Relaxed structures from a DFT study of these cases:
- a parallel bilayer of H-MoTe2 in AbA BcB stacking; sites lettered from the bottom, anions in capitals
- a parallel bilayer of H-MoTe2 midway between AbA BcB and AbA CaC stacking; sites lettered from the bottom, anions in capitals

They can include metastable forms, forms that only their symmetry keeps from distorting, and reference structures, such as a clean host or a free molecule. Many lattices were held, and may come from another functional.

A free-standing sheet (2 Mo and 4 Te atoms), relaxed in r2SCAN+rVV10:
6
Lattice="3.0624 -1.7681 0 3.0624 1.7681 0 0 0 25" pbc="T T F"
Te 0 0 7.118
Mo 2.042 0 8.915
Te 0 0 10.715
Te 2.042 0 14.286
Mo 4.083 0 16.084
Te 2.042 0 17.883

A free-standing sheet (2 Mo and 4 Te atoms), relaxed in r2SCAN+rVV10 with the layers' lateral shift held:
6
Lattice="3.0624 -1.7681 0 3.0624 1.7681 0 0 0 25" pbc="T T F"
Te 0 0 7.051
Mo 2.042 0 8.848
Te 0 0 10.648
Te 3.063 0 14.352
Mo 5.104 0 16.152
Te 3.062 0 17.949

A free-standing sheet (2 Mo and 4 Te atoms), relaxed in rev-vdW-DF2:
6
Lattice="3.0509 -1.7614 0 3.0509 1.7614 0 0 0 25" pbc="T T F"
Te 0 0 7.147
Mo 2.034 0 8.961
Te 0 0 10.781
Te 2.034 0 14.22
Mo 4.068 0 16.037
Te 2.034 0 17.853

A free-standing sheet (2 Mo and 4 Te atoms), relaxed in rev-vdW-DF2 with the layers' lateral shift held:
6
Lattice="3.0509 -1.7614 0 3.0509 1.7614 0 0 0 25" pbc="T T F"
Te 0 0 7.071
Mo 2.034 0 8.886
Te 0 0 10.705
Te 3.051 0 14.295
Mo 5.085 0 16.114
Te 3.05 0 17.929

A free-standing sheet (2 Mo and 4 Te atoms), relaxed in LDA:
6
Lattice="3.0005 -1.7324 0 3.0005 1.7324 0 0 0 25" pbc="T T F"
Te 0 0 7.232
Mo 2 0 9.031
Te 0 0 10.836
Te 2 0 14.165
Mo 4.001 0 15.967
Te 2 0 17.769

A free-standing sheet (2 Mo and 4 Te atoms), relaxed in LDA with the layers' lateral shift held:
6
Lattice="3.0005 -1.7324 0 3.0005 1.7324 0 0 0 25" pbc="T T F"
Te 6 0 7.14
Mo 2 0 8.94
Te 0.001 0 10.743
Te 3.001 0 14.257
Mo 5.001 0 16.06
Te 3 0 17.86
